Relaxed structures: RaBe2P2

Films of RaBe2P2 with (100) faces were cut to different thicknesses. Each has the bulk's composition, and bare surfaces. Indices refer to the conventional cell of the ordered crystal (I4/mmm). The in-plane lattice was held at the bulk's, and all atoms relaxed.

RaBe2P2 (I4/mmm), relaxed in PBEsol:
{"group": "I4/mmm", "cell": {"a": 3.757, "c": 12.881}, "sites": [["Be", "4d", 0, 0.5, 0.25], ["P", "4e", 0, 0, 0.3451], ["Ra", "2a", 0, 0, 0]]}

RaBe2P2 (I4/mmm), relaxed in r2SCAN:
{"group": "I4/mmm", "cell": {"a": 3.797, "c": 13.122}, "sites": [["Be", "4d", 0, 0.5, 0.25], ["P", "4e", 0, 0, 0.3432], ["Ra", "2a", 0, 0, 0]]}

RaBe2P2 (I4/mmm), relaxed in r2SCAN+D3(BJ)-ATM:
{"group": "I4/mmm", "cell": {"a": 3.777, "c": 13.07}, "sites": [["Be", "4d", 0, 0.5, 0.25], ["P", "4e", 0, 0, 0.3436], ["Ra", "2a", 0, 0, 0]]}

The (100) surface of RaBe2P2 (I4/mmm), 5.6 Å film, relaxed in HSE06:
15
Lattice="3.7808 0 0 0 13.0513 0 0 0 16.7558" pbc="T T F"
P 1.89 2.445 6.431
Ra 1.89 6.526 6.392
P 1.89 10.606 6.431
Be 0 3.227 6.868
Be 0 9.825 6.868
Ra 0 0 8.378
Be 1.89 3.447 8.378
P 0 4.839 8.378
P 0 8.212 8.378
Be 1.89 9.605 8.378
Be 0 3.227 9.888
Be 0 9.825 9.888
P 1.89 2.445 10.325
P 1.89 10.606 10.325
Ra 1.89 6.526 10.364

The (100) surface of RaBe2P2 (I4/mmm), 5.6 Å film, relaxed in PBEsol:
15
Lattice="3.7574 0 0 0 12.8814 0 0 0 16.7558" pbc="T T F"
P 1.879 2.387 6.446
Ra 1.879 6.441 6.367
P 1.879 10.494 6.446
Be 0 3.194 6.891
Be 0 9.688 6.891
Ra 0 0 8.378
Be 1.879 3.432 8.378
P 0 4.805 8.378
P 0 8.077 8.378
Be 1.879 9.45 8.378
Be 0 3.194 9.865
Be 0 9.688 9.865
P 1.879 2.387 10.309
P 1.879 10.494 10.309
Ra 1.879 6.441 10.389

The (100) surface of RaBe2P2 (I4/mmm), 5.6 Å film, relaxed in r2SCAN:
15
Lattice="3.7972 0 0 0 13.1237 0 0 0 16.7558" pbc="T T F"
P 1.899 2.457 6.43
Ra 1.899 6.562 6.384
P 1.899 10.666 6.43
Be 0 3.241 6.857
Be 0 9.883 6.857
Ra 0 0 8.378
Be 1.899 3.463 8.378
P 0 4.85 8.378
P 0 8.273 8.378
Be 1.899 9.661 8.378
Be 0 3.241 9.899
Be 0 9.883 9.899
P 1.899 2.457 10.326
P 1.899 10.666 10.326
Ra 1.899 6.562 10.372

The (100) surface of RaBe2P2 (I4/mmm), 5.6 Å film, relaxed in r2SCAN+D3(BJ)-ATM:
15
Lattice="3.7774 0 0 0 13.0684 0 0 0 16.7558" pbc="T T F"
P 1.889 2.44 6.431
Ra 1.889 6.534 6.38
P 1.889 10.629 6.431
Be 0 3.228 6.861
Be 0 9.84 6.861
Ra 0 0 8.378
Be 1.889 3.448 8.378
P 0 4.834 8.378
P 0 8.234 8.378
Be 1.889 9.62 8.378
Be 0 3.228 9.894
Be 0 9.84 9.894
P 1.889 2.44 10.324
P 1.889 10.629 10.324
Ra 1.889 6.534 10.376

The (100) surface of RaBe2P2 (I4/mmm), 7.5 Å film, relaxed in HSE06:
20
Lattice="3.7808 0 0 0 13.0513 0 0 0 18.6338" pbc="T T F"
P 1.89 2.67 6.363
P 1.89 10.381 6.363
Ra 1.89 6.526 6.826
Be 0 3.406 6.958
Be 0 9.645 6.958
Ra 0 0 7.504
Be 1.89 3.444 8.432
Be 1.89 9.607 8.432
P 0 4.703 8.686
P 0 8.348 8.686
P 1.89 1.822 9.948
P 1.89 11.229 9.948
Be 0 3.081 10.202
Be 0 9.97 10.202
Ra 1.89 6.526 11.129
Be 1.89 3.119 11.676
Be 1.89 9.932 11.676
Ra 0 0 11.808
P 0 3.855 12.271
P 0 9.196 12.271

The (100) surface of RaBe2P2 (I4/mmm), 7.5 Å film, relaxed in PBEsol:
20
Lattice="3.7574 0 0 0 12.8814 0 0 0 18.6338" pbc="T T F"
P 1.879 2.66 6.386
P 1.879 10.222 6.386
Ra 1.879 6.441 6.818
Be 0 3.395 6.993
Be 0 9.487 6.993
Ra 0 0 7.538
Be 1.879 3.427 8.457
Be 1.879 9.454 8.457
P 0 4.684 8.728
P 0 8.197 8.728
P 1.879 1.756 9.905
P 1.879 11.125 9.905
Be 0 3.014 10.177
Be 0 9.868 10.177
Ra 1.879 6.441 11.096
Be 1.879 3.046 11.64
Be 1.879 9.836 11.64
Ra 0 0 11.816
P 0 3.781 12.248
P 0 9.1 12.248

The (100) surface of RaBe2P2 (I4/mmm), 7.5 Å film, relaxed in r2SCAN:
20
Lattice="3.7972 0 0 0 13.1237 0 0 0 18.6338" pbc="T T F"
P 1.899 2.678 6.351
P 1.899 10.446 6.351
Ra 1.899 6.562 6.814
Be 0 3.416 6.941
Be 0 9.708 6.941
Ra 0 0 7.507
Be 1.899 3.454 8.419
Be 1.899 9.67 8.419
P 0 4.714 8.673
P 0 8.409 8.673
P 1.899 1.847 9.961
P 1.899 11.276 9.961
Be 0 3.108 10.214
Be 0 10.016 10.214
Ra 1.899 6.562 11.127
Be 1.899 3.146 11.693
Be 1.899 9.978 11.693
Ra 0 0 11.82
P 0 3.884 12.283
P 0 9.239 12.283

The (100) surface of RaBe2P2 (I4/mmm), 7.5 Å film, relaxed in r2SCAN+D3(BJ)-ATM:
20
Lattice="3.7774 0 0 0 13.0684 0 0 0 18.6338" pbc="T T F"
P 1.889 2.676 6.359
P 1.889 10.393 6.359
Ra 1.889 6.534 6.809
Be 0 3.412 6.955
Be 0 9.656 6.955
Ra 0 0 7.515
Be 1.889 3.448 8.428
Be 1.889 9.621 8.428
P 0 4.706 8.687
P 0 8.362 8.687
P 1.889 1.828 9.947
P 1.889 11.24 9.947
Be 0 3.087 10.206
Be 0 9.982 10.206
Ra 1.889 6.534 11.119
Be 1.889 3.122 11.678
Be 1.889 9.947 11.678
Ra 0 0 11.825
P 0 3.859 12.274
P 0 9.21 12.274

The (100) surface of RaBe2P2 (I4/mmm), 9.4 Å film, relaxed in HSE06:
25
Lattice="3.7808 0 0 0 13.0513 0 0 0 20.5117" pbc="T T F"
P 1.89 2.338 6.419
P 1.89 10.713 6.419
Ra 1.89 6.526 6.531
Be 0 3.173 6.838
Be 0 9.878 6.838
Ra 0 0 7.972
Be 1.89 3.345 8.373
P 0 4.655 8.374
P 0 8.396 8.374
Be 1.89 9.706 8.373
P 1.89 2.144 10.256
Be 0 3.307 10.256
Ra 1.89 6.526 10.256
Be 0 9.744 10.256
P 1.89 10.907 10.256
Be 1.89 3.345 12.138
P 0 4.655 12.138
P 0 8.396 12.138
Be 1.89 9.706 12.138
Ra 0 0 12.54
Be 0 3.173 13.674
Be 0 9.878 13.674
Ra 1.89 6.526 13.981
P 1.89 2.338 14.093
P 1.89 10.713 14.093

The (100) surface of RaBe2P2 (I4/mmm), 9.4 Å film, relaxed in PBEsol:
25
Lattice="3.7574 0 0 0 12.8814 0 0 0 20.5117" pbc="T T F"
P 1.879 2.279 6.43
P 1.879 10.602 6.43
Ra 1.879 6.441 6.554
Be 0 3.128 6.85
Be 0 9.754 6.85
Ra 0 0 8.025
Be 1.879 3.295 8.378
P 0 4.598 8.394
P 0 8.284 8.394
Be 1.879 9.586 8.378
P 1.879 2.086 10.256
Be 0 3.257 10.256
Ra 1.879 6.441 10.256
Be 0 9.624 10.256
P 1.879 10.796 10.256
Be 1.879 3.295 12.134
P 0 4.598 12.118
P 0 8.284 12.118
Be 1.879 9.586 12.134
Ra 0 0 12.486
Be 0 3.128 13.661
Be 0 9.754 13.661
Ra 1.879 6.441 13.957
P 1.879 2.279 14.081
P 1.879 10.602 14.081

The (100) surface of RaBe2P2 (I4/mmm), 9.4 Å film, relaxed in r2SCAN:
25
Lattice="3.7972 0 0 0 13.1237 0 0 0 20.5117" pbc="T T F"
P 1.899 2.355 6.408
P 1.899 10.769 6.408
Ra 1.899 6.562 6.51
Be 0 3.188 6.821
Be 0 9.935 6.821
Ra 0 0 7.968
Be 1.899 3.364 8.362
P 0 4.673 8.365
P 0 8.451 8.365
Be 1.899 9.76 8.362
P 1.899 2.164 10.256
Be 0 3.326 10.256
Ra 1.899 6.562 10.256
Be 0 9.798 10.256
P 1.899 10.96 10.256
Be 1.899 3.364 12.149
P 0 4.673 12.147
P 0 8.451 12.147
Be 1.899 9.76 12.149
Ra 0 0 12.544
Be 0 3.188 13.69
Be 0 9.935 13.69
Ra 1.899 6.562 14.001
P 1.899 2.355 14.104
P 1.899 10.769 14.104

The (100) surface of RaBe2P2 (I4/mmm), 9.4 Å film, relaxed in r2SCAN+D3(BJ)-ATM:
25
Lattice="3.7774 0 0 0 13.0684 0 0 0 20.5117" pbc="T T F"
P 1.889 2.337 6.416
P 1.889 10.732 6.416
Ra 1.889 6.534 6.519
Be 0 3.175 6.832
Be 0 9.894 6.832
Ra 0 0 7.991
Be 1.889 3.346 8.369
P 0 4.652 8.375
P 0 8.416 8.375
Be 1.889 9.722 8.369
P 1.889 2.143 10.256
Be 0 3.309 10.256
Ra 1.889 6.534 10.256
Be 0 9.759 10.256
P 1.889 10.925 10.256
Be 1.889 3.346 12.143
P 0 4.652 12.137
P 0 8.416 12.137
Be 1.889 9.722 12.143
Ra 0 0 12.521
Be 0 3.175 13.68
Be 0 9.894 13.68
Ra 1.889 6.534 13.993
P 1.889 2.337 14.096
P 1.889 10.732 14.096

The (100) surface of RaBe2P2 (I4/mmm), 11.3 Å film, relaxed in HSE06:
30
Lattice="3.7808 0 0 0 13.0513 0 0 0 22.3896" pbc="T T F"
P 1.89 2.506 6.388
P 1.89 10.545 6.388
Ra 1.89 6.526 6.634
Be 0 3.301 6.9
Be 0 9.75 6.9
Ra 0 0 7.644
Be 1.89 3.426 8.402
Be 1.89 9.625 8.402
P 0 4.711 8.499
P 0 8.34 8.499
P 1.89 2.101 10.142
P 1.89 10.951 10.142
Be 0 3.295 10.301
Be 0 9.757 10.301
Ra 1.89 6.526 10.589
Ra 0 0 11.801
Be 1.89 3.231 12.089
Be 1.89 9.82 12.089
P 0 4.425 12.248
P 0 8.626 12.248
P 1.89 1.815 13.891
P 1.89 11.236 13.891
Be 0 3.099 13.988
Be 0 9.952 13.988
Ra 1.89 6.526 14.746
Be 1.89 3.225 15.489
Be 1.89 9.827 15.489
Ra 0 0 15.756
P 0 4.019 16.002
P 0 9.032 16.002

The (100) surface of RaBe2P2 (I4/mmm), 11.3 Å film, relaxed in PBEsol:
30
Lattice="3.7574 0 0 0 12.8814 0 0 0 22.3896" pbc="T T F"
P 1.879 2.449 6.414
P 1.879 10.432 6.414
Ra 1.879 6.441 6.64
Be 0 3.257 6.924
Be 0 9.624 6.924
Ra 0 0 7.744
Be 1.879 3.391 8.412
Be 1.879 9.491 8.412
P 0 4.671 8.52
P 0 8.211 8.52
P 1.879 2.057 10.144
P 1.879 10.825 10.144
Be 0 3.256 10.3
Be 0 9.626 10.3
Ra 1.879 6.441 10.578
Ra 0 0 11.812
Be 1.879 3.185 12.089
Be 1.879 9.696 12.089
P 0 4.384 12.246
P 0 8.497 12.246
P 1.879 1.77 13.87
P 1.879 11.111 13.87
Be 0 3.05 13.977
Be 0 9.832 13.977
Ra 1.879 6.441 14.645
Be 1.879 3.184 15.466
Be 1.879 9.698 15.466
Ra 0 0 15.75
P 0 3.991 15.975
P 0 8.89 15.975

The (100) surface of RaBe2P2 (I4/mmm), 11.3 Å film, relaxed in r2SCAN:
30
Lattice="3.7972 0 0 0 13.1237 0 0 0 22.3896" pbc="T T F"
P 1.899 2.518 6.375
P 1.899 10.606 6.375
Ra 1.899 6.562 6.613
Be 0 3.315 6.882
Be 0 9.808 6.882
Ra 0 0 7.644
Be 1.899 3.442 8.389
Be 1.899 9.681 8.389
P 0 4.727 8.485
P 0 8.396 8.485
P 1.899 2.121 10.139
P 1.899 11.002 10.139
Be 0 3.314 10.297
Be 0 9.81 10.297
Ra 1.899 6.562 10.584
Ra 0 0 11.805
Be 1.899 3.248 12.093
Be 1.899 9.876 12.093
P 0 4.441 12.251
P 0 8.683 12.251
P 1.899 1.834 13.904
P 1.899 11.289 13.904
Be 0 3.119 14.001
Be 0 10.004 14.001
Ra 1.899 6.562 14.746
Be 1.899 3.246 15.508
Be 1.899 9.877 15.508
Ra 0 0 15.777
P 0 4.044 16.015
P 0 9.08 16.015

The (100) surface of RaBe2P2 (I4/mmm), 11.3 Å film, relaxed in r2SCAN+D3(BJ)-ATM:
30
Lattice="3.7774 0 0 0 13.0684 0 0 0 22.3896" pbc="T T F"
P 1.889 2.504 6.387
P 1.889 10.565 6.387
Ra 1.889 6.534 6.616
Be 0 3.303 6.896
Be 0 9.765 6.896
Ra 0 0 7.678
Be 1.889 3.431 8.397
Be 1.889 9.637 8.397
P 0 4.712 8.496
P 0 8.356 8.496
P 1.889 2.106 10.14
P 1.889 10.962 10.14
Be 0 3.302 10.299
Be 0 9.766 10.299
Ra 1.889 6.534 10.583
Ra 0 0 11.807
Be 1.889 3.232 12.09
Be 1.889 9.836 12.09
P 0 4.428 12.249
P 0 8.641 12.249
P 1.889 1.822 13.894
P 1.889 11.247 13.894
Be 0 3.103 13.993
Be 0 9.965 13.993
Ra 1.889 6.534 14.712
Be 1.889 3.231 15.494
Be 1.889 9.837 15.494
Ra 0 0 15.774
P 0 4.03 16.002
P 0 9.038 16.002
